Relaxed structures from a DFT study of vanadium on Hf's site in free-standing monolayer 1T-HfSe2

They can include metastable forms and reference structures, such as a clean host or a free molecule. Learned potentials proposed many of the starting structures, and made any amorphous part.

A slab (Hf35Se72V, charge +2, net moment 1 μB), relaxed in r2SCAN+rVV10:
108
Lattice="22.5286 0 0 -11.2643 19.5103 0 0 0 19" pbc="T T F"
Se 5.617 1.083 7.939
Se 9.38 1.085 7.941
Se 13.142 1.085 7.941
Se 16.905 1.083 7.939
Se -0.002 4.336 7.941
Se 3.738 4.334 7.941
Se 7.502 4.34 7.934
Se 11.261 4.34 7.934
Se 15.019 4.34 7.933
Se 18.783 4.335 7.94
Se -1.874 7.589 7.946
Se 1.868 7.59 7.946
Se 5.623 7.593 7.94
Se 9.381 7.595 7.935
Se 13.14 7.596 7.935
Se 16.899 7.594 7.941
Se -3.755 10.848 7.944
Se -0.003 10.844 7.948
Se 3.748 10.847 7.944
Se 7.504 10.851 7.94
Se 11.261 10.851 7.934
Se 15.018 10.852 7.94
Se -5.637 14.105 7.944
Se -1.882 14.098 7.947
Se 1.875 14.098 7.947
Se 5.63 14.104 7.945
Se 9.384 14.113 7.941
Se 13.138 14.112 7.94
Se -3.765 17.347 7.945
Se -0.003 17.346 7.944
Se 3.758 17.347 7.945
Se -7.52 17.353 7.938
Se 7.512 17.351 7.939
Se 1.822 1.063 7.96
Se 20.7 1.062 7.959
Se 11.26 17.406 7.96
V -0.003 0.005 9.503
Hf 3.679 0.006 9.498
Hf 7.479 0.006 9.502
Hf 11.262 0.007 9.5
Hf 15.044 0.007 9.502
Hf 18.843 0.006 9.497
Hf -1.844 3.195 9.502
Hf 1.837 3.195 9.506
Hf 5.607 3.246 9.486
Hf 16.915 3.246 9.485
Hf 9.377 3.253 9.491
Hf 13.146 3.253 9.491
Hf -3.744 6.485 9.501
Hf -0.004 6.485 9.518
Hf 3.737 6.485 9.5
Hf 7.498 6.506 9.492
Hf 11.261 6.51 9.491
Hf 15.024 6.506 9.492
Hf -5.635 9.761 9.499
Hf -1.882 9.753 9.507
Hf 1.875 9.753 9.508
Hf 5.628 9.761 9.499
Hf 9.383 9.769 9.492
Hf 13.14 9.769 9.492
Hf -7.526 13.036 9.5
Hf -3.766 13.016 9.507
Hf -0.003 13.013 9.507
Hf 3.759 13.016 9.507
Hf 7.52 13.036 9.499
Hf 11.261 13.037 9.487
Hf -9.427 16.328 9.501
Hf -5.656 16.277 9.514
Hf -1.887 16.27 9.507
Hf 1.881 16.27 9.506
Hf 5.65 16.277 9.515
Hf 9.42 16.328 9.505
Se -0.005 2.118 11.047
Se -9.438 18.462 11.044
Se 9.431 18.463 11.045
Se 3.747 2.17 11.063
Se 7.501 2.178 11.055
Se 11.261 2.178 11.055
Se 15.021 2.178 11.055
Se 18.775 2.17 11.062
Se -1.881 5.413 11.063
Se 1.875 5.413 11.064
Se 5.629 5.419 11.055
Se 9.383 5.425 11.051
Se 13.139 5.425 11.051
Se 16.893 5.419 11.055
Se -3.761 8.674 11.059
Se -0.003 8.676 11.067
Se 3.754 8.673 11.059
Se 7.509 8.676 11.055
Se 11.261 8.679 11.051
Se 15.012 8.676 11.055
Se -5.641 11.93 11.059
Se -1.883 11.93 11.064
Se 1.876 11.929 11.064
Se 5.635 11.93 11.059
Se 9.389 11.933 11.055
Se 13.132 11.934 11.055
Se -7.525 15.188 11.061
Se -3.762 15.184 11.065
Se -0.004 15.184 11.063
Se 3.754 15.183 11.066
Se 7.518 15.187 11.062
Se 11.261 15.189 11.064
Se -5.648 18.44 11.061
Se -1.884 18.437 11.059
Se 1.877 18.437 11.059
Se 5.641 18.439 11.061

A slab (Hf35Se72V, charge +2, net moment 1 μB), relaxed in r2SCAN+rVV10:
108
Lattice="22.5286 0 0 -11.2643 19.5103 0 0 0 19" pbc="T T F"
Se 5.617 1.082 7.934
Se 9.387 1.085 7.943
Se 13.156 1.084 7.946
Se 16.929 1.077 7.946
Se 0.004 4.323 7.932
Se 3.745 4.324 7.935
Se 7.51 4.336 7.94
Se 11.271 4.337 7.944
Se 15.032 4.333 7.943
Se 18.797 4.318 7.94
Se -1.869 7.582 7.941
Se 1.88 7.583 7.942
Se 5.632 7.588 7.944
Se 9.391 7.593 7.944
Se 13.149 7.592 7.943
Se 16.908 7.585 7.942
Se -3.75 10.842 7.941
Se 0.006 10.84 7.942
Se 3.761 10.843 7.945
Se 7.516 10.852 7.947
Se 11.269 10.852 7.944
Se 15.022 10.851 7.942
Se -5.633 14.102 7.941
Se -1.874 14.096 7.942
Se 1.886 14.096 7.945
Se 5.643 14.103 7.949
Se 9.397 14.123 7.947
Se 13.137 14.121 7.941
Se -3.758 17.347 7.941
Se 0.007 17.346 7.944
Se 3.771 17.346 7.948
Se -7.52 17.352 7.932
Se 7.529 17.354 7.943
Se 1.793 1.035 7.969
Se 20.751 1.03 7.989
Se 11.268 17.457 7.99
V 0.008 0.003 9.498
Hf 3.718 0.009 9.488
Hf 7.5 0.004 9.499
Hf 11.27 0.004 9.502
Hf 15.04 0.004 9.504
Hf 18.822 -0.002 9.512
Hf -1.852 3.221 9.499
Hf 1.866 3.217 9.488
Hf 5.626 3.249 9.49
Hf 16.915 3.246 9.498
Hf 9.389 3.253 9.5
Hf 13.152 3.253 9.501
Hf -3.742 6.494 9.499
Hf 0.007 6.491 9.501
Hf 3.753 6.494 9.499
Hf 7.511 6.506 9.5
Hf 11.27 6.507 9.502
Hf 15.029 6.504 9.499
Hf -5.627 9.758 9.498
Hf -1.872 9.754 9.499
Hf 1.883 9.753 9.502
Hf 5.638 9.759 9.503
Hf 9.392 9.764 9.502
Hf 13.147 9.764 9.5
Hf -7.511 13.023 9.499
Hf -3.754 13.013 9.499
Hf 0.005 13.01 9.499
Hf 3.764 13.011 9.505
Hf 7.523 13.024 9.505
Hf 11.268 13.027 9.499
Hf -9.401 16.296 9.501
Hf -5.64 16.271 9.501
Hf -1.876 16.265 9.501
Hf 1.885 16.265 9.505
Hf 5.648 16.268 9.513
Hf 9.408 16.301 9.514
Se 0.007 2.06 11.01
Se -9.476 18.487 11.011
Se 9.483 18.482 11.031
Se 3.745 2.163 11.058
Se 7.504 2.171 11.055
Se 11.269 2.172 11.06
Se 15.034 2.171 11.06
Se 18.794 2.165 11.067
Se -1.863 5.397 11.058
Se 1.876 5.394 11.054
Se 5.631 5.413 11.055
Se 9.39 5.421 11.059
Se 13.15 5.422 11.059
Se 16.908 5.416 11.057
Se -3.749 8.666 11.056
Se 0.005 8.664 11.057
Se 3.758 8.665 11.058
Se 7.515 8.674 11.06
Se 11.271 8.678 11.059
Se 15.025 8.675 11.057
Se -5.634 11.932 11.056
Se -1.875 11.925 11.057
Se 1.883 11.925 11.059
Se 5.643 11.93 11.061
Se 9.396 11.935 11.061
Se 13.144 11.936 11.057
Se -7.522 15.199 11.058
Se -3.758 15.183 11.057
Se 0.004 15.179 11.059
Se 3.766 15.182 11.064
Se 7.531 15.195 11.068
Se 11.272 15.194 11.068
Se -5.655 18.439 11.054
Se -1.881 18.433 11.057
Se 1.889 18.433 11.06
Se 5.66 18.436 11.067

A slab (Hf35Se72V, charge +2, net moment 1 μB), relaxed in r2SCAN+rVV10:
108
Lattice="22.5286 0 0 -11.2643 19.5103 0 0 0 19" pbc="T T F"
Se 5.603 1.078 7.94
Se 9.379 1.082 7.94
Se 13.15 1.082 7.94
Se 16.926 1.078 7.94
Se -0.001 4.317 7.94
Se 3.733 4.315 7.944
Se 7.501 4.33 7.941
Se 11.264 4.333 7.942
Se 15.028 4.33 7.941
Se 18.796 4.315 7.945
Se -1.873 7.576 7.942
Se 1.872 7.576 7.941
Se 5.626 7.581 7.94
Se 9.385 7.586 7.94
Se 13.143 7.586 7.94
Se 16.903 7.58 7.941
Se -3.755 10.838 7.936
Se 0 10.835 7.935
Se 3.755 10.838 7.935
Se 7.511 10.846 7.937
Se 11.264 10.846 7.935
Se 15.018 10.845 7.937
Se -5.639 14.099 7.936
Se -1.881 14.093 7.934
Se 1.88 14.093 7.933
Se 5.639 14.099 7.935
Se 9.394 14.115 7.931
Se 13.135 14.115 7.932
Se -3.766 17.345 7.938
Se 0 17.344 7.936
Se 3.766 17.345 7.937
Se -7.524 17.354 7.933
Se 7.524 17.354 7.933
Se 1.78 1.029 7.989
Se 20.747 1.03 7.99
Se 11.264 17.448 7.972
V -0.001 0 9.499
Hf 3.715 -0.001 9.503
Hf 7.495 0 9.497
Hf 11.264 0 9.496
Hf 15.033 0 9.497
Hf 18.812 0 9.504
Hf -1.852 3.216 9.512
Hf 1.852 3.216 9.51
Hf 5.618 3.245 9.496
Hf 9.383 3.249 9.499
Hf 13.146 3.249 9.499
Hf 16.911 3.245 9.497
Hf -3.747 6.489 9.499
Hf 0 6.49 9.507
Hf 3.746 6.489 9.498
Hf 7.505 6.501 9.498
Hf 11.264 6.503 9.5
Hf 15.023 6.501 9.498
Hf -5.632 9.755 9.495
Hf -1.878 9.751 9.496
Hf 1.878 9.751 9.495
Hf 5.631 9.754 9.494
Hf 9.386 9.759 9.494
Hf 13.143 9.759 9.495
Hf -7.517 13.02 9.493
Hf -3.76 13.009 9.493
Hf 0 13.007 9.49
Hf 3.759 13.009 9.492
Hf 7.516 13.019 9.492
Hf 11.265 13.02 9.486
Hf -5.647 16.265 9.499
Hf -1.882 16.261 9.493
Hf 1.882 16.261 9.493
Hf 5.647 16.265 9.498
Hf 9.411 16.291 9.49
Hf 13.117 16.293 9.491
Se 0 2.064 11.03
Se 1.879 11.923 11.05
Se 5.638 11.929 11.049
Se 9.391 11.933 11.049
Se 13.137 11.933 11.05
Se 0 15.176 11.049
Se -9.483 18.48 11.014
Se 9.484 18.481 11.013
Se 3.742 2.159 11.067
Se 7.5 2.165 11.056
Se 11.264 2.166 11.056
Se 15.028 2.165 11.056
Se 18.786 2.159 11.069
Se -1.871 5.399 11.064
Se 1.871 5.398 11.063
Se 5.626 5.413 11.057
Se 9.384 5.418 11.057
Se 13.144 5.418 11.057
Se 16.902 5.413 11.057
Se -3.754 8.666 11.053
Se 0 8.666 11.056
Se 3.754 8.666 11.053
Se 7.509 8.673 11.054
Se 11.264 8.675 11.054
Se 15.019 8.673 11.055
Se -5.639 11.929 11.05
Se -1.879 11.923 11.05
Se -7.53 15.193 11.052
Se -3.762 15.178 11.052
Se 3.762 15.178 11.051
Se 7.53 15.193 11.052
Se 11.264 15.19 11.058
Se -5.657 18.43 11.058
Se -1.885 18.428 11.052
Se 1.885 18.428 11.052
Se 5.657 18.43 11.058

A slab (Hf35Se72V, charge +1), relaxed in r2SCAN+rVV10:
108
Lattice="22.5286 0 0 -11.2643 19.5103 0 0 0 19" pbc="T T F"
Se 5.593 1.095 7.935
Se 9.365 1.092 7.943
Se 13.139 1.085 7.944
Se 16.921 1.071 7.942
Se 0.033 4.309 7.94
Se 15.02 4.334 7.943
Se 18.78 4.326 7.923
Se -1.886 7.571 7.932
Se 1.871 7.574 7.939
Se 5.622 7.572 7.945
Se 16.891 7.587 7.942
Se -3.766 10.833 7.931
Se -0.009 10.834 7.927
Se 3.754 10.839 7.936
Se 7.505 10.841 7.947
Se 15 10.855 7.942
Se -5.651 14.089 7.928
Se -1.886 14.092 7.923
Se 1.877 14.094 7.93
Se 5.634 14.105 7.945
Se 13.113 14.116 7.919
Se 0.002 17.35 7.934
Se 3.769 17.346 7.943
Se -7.519 17.368 7.931
Se -3.763 17.356 7.932
Se 1.776 1.016 7.967
Se 20.757 1.025 7.993
Se 3.726 4.294 7.961
Se 7.498 4.333 7.958
Se 11.258 4.337 7.953
Se 9.38 7.59 7.954
Se 13.134 7.592 7.952
Se 11.258 10.852 7.953
Se 9.39 14.13 7.963
Se 7.535 17.34 7.956
Se 11.257 17.495 8.023
Hf 20.649 3.195 9.447
Hf 13.133 16.222 9.445
Hf 3.823 -0.001 9.499
Hf 7.549 0.002 9.497
Hf 11.294 0.002 9.497
Hf 15.06 0.002 9.499
Hf 16.902 3.236 9.486
Hf 5.63 3.268 9.524
Hf 9.389 3.26 9.516
Hf 13.146 3.25 9.502
Hf -0.031 6.502 9.487
Hf 3.759 6.523 9.488
Hf 7.513 6.507 9.513
Hf 11.272 6.505 9.511
Hf 15.021 6.499 9.502
Hf 18.777 6.478 9.506
Hf 16.895 9.737 9.496
Hf -1.885 9.757 9.486
Hf 1.869 9.753 9.481
Hf 5.631 9.774 9.498
Hf 9.38 9.754 9.507
Hf 13.133 9.759 9.512
Hf -3.751 13.004 9.479
Hf 0.008 13.007 9.48
Hf 3.756 13.011 9.491
Hf 7.512 13.03 9.489
Hf 11.233 13.012 9.51
Hf 15.022 12.988 9.505
Hf -5.631 16.244 9.468
Hf -1.875 16.253 9.476
Hf 1.88 16.263 9.491
Hf 5.632 16.274 9.512
V -10.99 19.503 9.475
Hf 7.591 19.508 9.509
Hf 1.863 3.294 9.564
Hf 9.373 16.313 9.572
Se 0 2.009 10.973
Se -1.873 5.388 11.04
Se -3.76 8.672 11.047
Se -0.006 8.662 11.042
Se -5.642 11.941 11.047
Se -1.884 11.923 11.039
Se 1.869 11.921 11.041
Se -7.535 15.218 11.037
Se -3.765 15.179 11.035
Se -0.007 15.174 11.04
Se -9.496 18.504 11.02
Se 9.494 18.483 11.016
Se 3.747 2.142 11.064
Se 7.502 2.157 11.062
Se 11.266 2.163 11.059
Se 15.032 2.167 11.054
Se 18.797 2.173 11.052
Se 1.851 5.403 11.08
Se 5.614 5.423 11.066
Se 9.379 5.421 11.069
Se 13.141 5.418 11.063
Se 16.898 5.408 11.051
Se 3.736 8.658 11.051
Se 7.499 8.678 11.061
Se 11.256 8.677 11.066
Se 15.018 8.673 11.057
Se 5.625 11.924 11.052
Se 9.378 11.939 11.064
Se 13.136 11.938 11.055
Se 3.752 15.176 11.053
Se 7.508 15.179 11.081
Se 11.3 15.202 11.061
Se -5.669 18.416 11.06
Se -1.899 18.42 11.05
Se 1.872 18.427 11.051
Se 5.649 18.437 11.061

A slab (Hf35Se72V, charge +1, net moment 2 μB), relaxed in r2SCAN+rVV10:
108
Lattice="22.5286 0 0 -11.2643 19.5103 0 0 0 19" pbc="T T F"
Se 5.604 1.076 7.94
Se 9.378 1.081 7.94
Se 13.148 1.081 7.939
Se 16.92 1.078 7.934
Se 0.002 4.321 7.934
Se 3.735 4.317 7.94
Se 7.501 4.332 7.939
Se 11.263 4.335 7.938
Se 15.025 4.333 7.935
Se 18.792 4.32 7.934
Se -1.873 7.58 7.942
Se 1.873 7.579 7.943
Se 5.625 7.584 7.942
Se 9.384 7.59 7.94
Se 13.143 7.59 7.939
Se 16.903 7.585 7.94
Se -3.754 10.84 7.941
Se 0 10.837 7.942
Se 3.755 10.839 7.943
Se 7.51 10.849 7.943
Se 11.264 10.85 7.942
Se 15.018 10.849 7.942
Se -5.638 14.1 7.945
Se -1.88 14.092 7.942
Se 1.88 14.092 7.942
Se 5.638 14.099 7.944
Se 9.395 14.12 7.944
Se 13.134 14.121 7.945
Se -7.525 17.349 7.94
Se -3.765 17.343 7.943
Se 0 17.342 7.94
Se 3.764 17.343 7.941
Se 7.525 17.347 7.935
Se 1.783 1.03 7.986
Se 20.742 1.032 7.973
Se 11.264 17.453 7.991
Hf 7.495 0.001 9.497
Hf 11.265 0.001 9.495
Hf 15.036 0.001 9.495
Hf 18.818 0.005 9.489
Hf 1.853 3.215 9.501
Hf 5.615 3.242 9.492
Hf 9.381 3.25 9.493
Hf 13.144 3.249 9.493
Hf 16.908 3.246 9.485
Hf 20.671 3.212 9.492
Hf -3.746 6.488 9.495
Hf 0 6.488 9.503
Hf 3.747 6.489 9.498
Hf 7.505 6.5 9.495
Hf 11.264 6.504 9.495
Hf 15.023 6.502 9.493
Hf -1.878 9.75 9.499
Hf -5.632 9.755 9.497
Hf 1.878 9.75 9.499
Hf 5.631 9.754 9.499
Hf 9.387 9.759 9.498
Hf 13.142 9.761 9.496
Hf -7.517 13.02 9.499
Hf -3.759 13.009 9.499
Hf 0.001 13.006 9.498
Hf 3.759 13.011 9.5
Hf 7.517 13.019 9.498
Hf 11.264 13.023 9.496
Hf -9.404 16.294 9.511
Hf -5.643 16.267 9.505
Hf -1.88 16.261 9.498
Hf 1.882 16.262 9.498
Hf 5.645 16.27 9.502
Hf 9.402 16.293 9.509
Hf -7.552 19.507 9.503
V 11.267 19.499 9.493
Se -0.001 2.057 11.008
Se 15.029 2.169 11.048
Se 16.901 5.411 11.049
Se -9.477 18.481 11.022
Se 9.48 18.485 11.012
Se 3.743 2.161 11.062
Se 7.501 2.168 11.051
Se 11.265 2.169 11.05
Se 18.786 2.16 11.055
Se -1.872 5.392 11.053
Se 1.869 5.394 11.057
Se 5.627 5.412 11.052
Se 9.385 5.418 11.052
Se 13.144 5.418 11.05
Se -3.754 8.663 11.052
Se 0 8.662 11.055
Se 3.754 8.663 11.054
Se 7.51 8.671 11.054
Se 11.265 8.673 11.053
Se 15.019 8.67 11.052
Se -5.638 11.927 11.054
Se -1.879 11.922 11.054
Se 1.879 11.922 11.055
Se 5.639 11.929 11.055
Se 9.39 11.931 11.055
Se 13.139 11.93 11.054
Se -7.525 15.192 11.062
Se -3.76 15.179 11.056
Se 0 15.177 11.054
Se 3.762 15.18 11.055
Se 7.526 15.195 11.06
Se 11.264 15.189 11.066
Se -5.654 18.433 11.058
Se -1.884 18.431 11.052
Se 1.885 18.431 11.051
Se 5.658 18.436 11.052

A slab (Hf35Se72V, net moment 1 μB), relaxed in r2SCAN+rVV10:
108
Lattice="22.5286 0 0 -11.2643 19.5103 0 0 0 19" pbc="T T F"
Se 5.603 1.076 7.942
Se 9.378 1.081 7.941
Se 13.148 1.081 7.939
Se 16.921 1.077 7.935
Se 0.003 4.32 7.94
Se 3.733 4.316 7.944
Se 7.501 4.332 7.94
Se 11.263 4.335 7.939
Se 15.025 4.333 7.936
Se 18.794 4.319 7.938
Se -1.872 7.579 7.944
Se 1.873 7.579 7.946
Se 5.625 7.584 7.944
Se 9.384 7.59 7.941
Se 13.143 7.59 7.94
Se 16.903 7.585 7.941
Se -3.754 10.84 7.943
Se 0 10.836 7.944
Se 3.755 10.839 7.944
Se 7.51 10.848 7.944
Se 11.264 10.849 7.942
Se 15.018 10.849 7.943
Se -5.638 14.099 7.946
Se -1.88 14.092 7.943
Se 1.88 14.092 7.943
Se 5.638 14.099 7.945
Se 9.395 14.12 7.945
Se 13.134 14.121 7.946
Se -7.525 17.349 7.941
Se -3.765 17.344 7.944
Se 0 17.342 7.941
Se 3.764 17.344 7.942
Se 7.526 17.347 7.937
Se 1.782 1.032 7.991
Se 20.742 1.033 7.977
Se 11.263 17.45 7.992
Hf 7.495 0.002 9.497
Hf 11.265 0.001 9.494
Hf 15.036 0.002 9.495
Hf 18.818 0.005 9.49
Hf -1.854 3.208 9.499
Hf 1.851 3.215 9.51
Hf 5.615 3.244 9.491
Hf 13.145 3.25 9.492
Hf 16.909 3.247 9.484
Hf 9.381 3.25 9.493
Hf -3.745 6.486 9.495
Hf -0.001 6.488 9.506
Hf 3.747 6.489 9.499
Hf 7.505 6.501 9.496
Hf 11.265 6.504 9.494
Hf 15.024 6.503 9.492
Hf -1.879 9.75 9.5
Hf 1.877 9.75 9.5
Hf -5.631 9.754 9.497
Hf 5.631 9.754 9.5
Hf 9.388 9.76 9.497
Hf 13.142 9.761 9.495
Hf -7.516 13.02 9.499
Hf -3.759 13.009 9.499
Hf 0 13.006 9.498
Hf 3.759 13.01 9.499
Hf 7.517 13.018 9.497
Hf 11.264 13.024 9.495
Hf -9.404 16.294 9.511
Hf -5.644 16.267 9.504
Hf -1.881 16.261 9.497
Hf 1.88 16.262 9.497
Hf 5.643 16.27 9.502
Hf 9.401 16.294 9.51
Hf -7.552 19.508 9.504
V 11.269 19.495 9.491
Se -0.002 2.059 11.013
Se 7.501 2.168 11.05
Se 11.265 2.169 11.048
Se 15.029 2.169 11.046
Se 9.385 5.418 11.05
Se 13.144 5.419 11.048
Se 16.901 5.411 11.047
Se -1.884 18.431 11.05
Se 1.884 18.431 11.049
Se -9.477 18.48 11.019
Se 9.48 18.485 11.01
Se 3.745 2.16 11.063
Se 18.783 2.16 11.055
Se -1.873 5.395 11.054
Se 1.87 5.397 11.06
Se 5.627 5.412 11.051
Se -3.755 8.664 11.051
Se 0 8.663 11.055
Se 3.754 8.664 11.053
Se 7.51 8.671 11.052
Se 11.265 8.673 11.051
Se 15.019 8.67 11.051
Se -5.638 11.928 11.052
Se -1.879 11.923 11.053
Se 1.879 11.923 11.053
Se 5.639 11.93 11.053
Se 9.39 11.931 11.053
Se 13.139 11.93 11.052
Se -7.524 15.192 11.06
Se -3.761 15.179 11.054
Se 0 15.178 11.052
Se 3.762 15.18 11.053
Se 7.525 15.195 11.059
Se 11.265 15.187 11.065
Se -5.654 18.433 11.057
Se 5.657 18.436 11.051

A slab (Hf35Se72V, net moment 3 μB), relaxed in r2SCAN+rVV10:
108
Lattice="22.5286 0 0 -11.2643 19.5103 0 0 0 19" pbc="T T F"
Se 5.619 1.074 7.942
Se 9.383 1.076 7.942
Se 13.144 1.076 7.942
Se 16.908 1.074 7.94
Se 0.001 4.332 7.943
Se 3.74 4.329 7.941
Se 7.506 4.333 7.932
Se 11.264 4.332 7.932
Se 15.022 4.333 7.93
Se 18.788 4.33 7.94
Se 5.624 7.588 7.942
Se 9.384 7.589 7.933
Se 13.144 7.589 7.932
Se 16.905 7.589 7.941
Se 7.505 10.845 7.941
Se 11.264 10.843 7.931
Se 15.024 10.846 7.942
Se 9.385 14.106 7.94
Se 13.144 14.107 7.942
Se -7.513 17.345 7.945
Se 7.513 17.344 7.942
Se 1.828 1.055 7.962
Se 20.699 1.056 7.957
Se -1.87 7.585 7.952
Se 1.87 7.585 7.952
Se -3.749 10.842 7.952
Se -0.001 10.839 7.957
Se 3.75 10.841 7.951
Se -5.63 14.099 7.953
Se -1.878 14.091 7.958
Se 1.877 14.091 7.957
Se 5.63 14.099 7.952
Se -3.762 17.337 7.953
Se 0 17.336 7.951
Se 3.76 17.337 7.952
Se 11.264 17.4 7.961
V 0 -0.001 9.499
Hf 3.679 -0.002 9.503
Hf 7.482 0 9.501
Hf 11.264 0 9.5
Hf 15.047 0 9.5
Hf 18.849 0.002 9.499
Hf -1.84 3.184 9.498
Hf 1.842 3.189 9.5
Hf 5.611 3.238 9.479
Hf 9.38 3.246 9.487
Hf 13.148 3.246 9.486
Hf 16.917 3.241 9.476
Hf -3.74 6.478 9.499
Hf 0 6.478 9.521
Hf 3.742 6.48 9.5
Hf 7.502 6.5 9.488
Hf 11.265 6.504 9.484
Hf 15.028 6.501 9.486
Hf -1.879 9.745 9.514
Hf 1.877 9.746 9.512
Hf -5.632 9.755 9.5
Hf 5.632 9.755 9.5
Hf 9.387 9.764 9.487
Hf 13.143 9.765 9.486
Hf -7.523 13.032 9.501
Hf -3.763 13.01 9.514
Hf 0 13.006 9.516
Hf 3.763 13.01 9.512
Hf 7.523 13.029 9.499
Hf 11.264 13.033 9.478
Hf -9.425 16.326 9.502
Hf -5.654 16.271 9.524
Hf -1.885 16.264 9.514
Hf 1.883 16.264 9.513
Hf 5.652 16.272 9.521
Hf 9.419 16.322 9.501
Se 0 2.11 11.039
Se 7.504 2.173 11.049
Se 11.265 2.174 11.049
Se 15.026 2.174 11.047
Se 5.634 5.412 11.048
Se 9.387 5.419 11.043
Se 13.142 5.419 11.042
Se 16.894 5.411 11.047
Se 7.515 8.669 11.049
Se 11.265 8.671 11.042
Se 15.014 8.668 11.048
Se 9.394 11.925 11.048
Se 13.134 11.924 11.048
Se -9.436 18.454 11.044
Se 9.437 18.456 11.038
Se 3.751 2.166 11.058
Se 18.777 2.166 11.055
Se -1.88 5.403 11.058
Se 1.879 5.404 11.06
Se -3.76 8.664 11.058
Se 0 8.667 11.069
Se 3.76 8.665 11.058
Se -5.64 11.921 11.059
Se -1.88 11.921 11.068
Se 1.88 11.921 11.067
Se 5.64 11.922 11.058
Se -7.523 15.18 11.061
Se -3.757 15.176 11.07
Se 0.001 15.177 11.068
Se 3.759 15.176 11.068
Se 7.524 15.181 11.059
Se 11.264 15.178 11.057
Se -5.644 18.436 11.061
Se -1.88 18.434 11.059
Se 1.881 18.434 11.058
Se 5.645 18.436 11.059

A slab (Hf35Se72V, charge +1), relaxed in HSE06:
108
Lattice="22.623 0 0 -11.3115 19.5921 0 0 0 19" pbc="T T F"
Se 5.616 1.101 7.929
Se 9.41 1.095 7.94
Se 13.201 1.087 7.944
Se 17.001 1.072 7.943
Se 0.041 4.326 7.944
Se 18.865 4.341 7.921
Se 15.087 4.35 7.941
Se -1.889 7.602 7.933
Se 1.883 7.605 7.944
Se 5.649 7.605 7.948
Se 13.194 7.621 7.949
Se 16.968 7.615 7.941
Se -3.777 10.877 7.93
Se -0.003 10.879 7.929
Se 3.774 10.885 7.941
Se 7.54 10.888 7.948
Se 11.308 10.896 7.95
Se 15.068 10.897 7.938
Se -5.672 14.146 7.921
Se -1.888 14.15 7.922
Se 1.89 14.153 7.934
Se 5.662 14.165 7.949
Se 13.169 14.171 7.909
Se -7.552 17.443 7.925
Se -3.775 17.429 7.927
Se 0.007 17.422 7.934
Se 3.79 17.418 7.946
Se 1.766 1.012 7.976
Se 20.869 1.015 8.002
Se 3.739 4.312 7.967
Se 7.53 4.35 7.958
Se 11.308 4.354 7.951
Se 9.422 7.62 7.953
Se 9.432 14.194 7.965
Se 7.573 17.411 7.96
Se 11.305 17.588 8.027
Hf 20.741 3.207 9.444
Hf 13.194 16.275 9.434
Hf 7.586 0.002 9.494
Hf 11.346 0.001 9.498
Hf 15.128 0.002 9.502
Hf 16.978 3.249 9.484
Hf 5.655 3.283 9.527
Hf 9.431 3.273 9.515
Hf 13.205 3.263 9.502
Hf -0.029 6.531 9.491
Hf 7.548 6.534 9.514
Hf 11.322 6.531 9.509
Hf 15.088 6.525 9.501
Hf 18.86 6.504 9.506
Hf 3.779 6.553 9.493
Hf -1.889 9.798 9.488
Hf 1.88 9.794 9.487
Hf 5.658 9.814 9.503
Hf 9.424 9.794 9.507
Hf 13.191 9.798 9.508
Hf 16.97 9.776 9.495
Hf 15.089 13.038 9.498
Hf -3.763 13.058 9.477
Hf 0.01 13.061 9.483
Hf 3.775 13.066 9.497
Hf 7.547 13.083 9.492
Hf 11.281 13.063 9.507
Hf -5.651 16.31 9.458
Hf -1.879 16.32 9.475
Hf 1.891 16.33 9.496
Hf 5.66 16.343 9.517
V -11.019 19.576 9.47
Hf -7.457 19.59 9.495
Hf 7.628 19.59 9.512
Hf 1.873 3.32 9.578
Hf 9.413 16.378 9.58
Se 0.005 1.992 10.966
Se -1.876 5.403 11.04
Se -3.771 8.706 11.048
Se -0.003 8.699 11.047
Se -5.663 11.991 11.045
Se -1.891 11.974 11.04
Se 1.88 11.971 11.047
Se -3.782 15.244 11.031
Se -0.006 15.239 11.042
Se -7.566 15.285 11.03
Se -1.905 18.497 11.05
Se -9.551 18.589 11.012
Se 9.56 18.571 11.008
Se 3.764 2.144 11.064
Se 7.535 2.164 11.06
Se 11.316 2.172 11.059
Se 15.099 2.176 11.055
Se 18.882 2.182 11.05
Se 1.861 5.43 11.091
Se 5.641 5.445 11.07
Se 9.423 5.442 11.069
Se 13.2 5.44 11.062
Se 16.974 5.429 11.051
Se 3.757 8.696 11.057
Se 7.536 8.713 11.064
Se 11.309 8.713 11.065
Se 15.085 8.709 11.056
Se 5.655 11.976 11.057
Se 9.423 11.988 11.065
Se 13.196 11.988 11.052
Se 3.772 15.241 11.059
Se 7.545 15.245 11.087
Se 11.355 15.265 11.057
Se -5.694 18.49 11.058
Se 1.886 18.505 11.054
Se 5.682 18.516 11.065
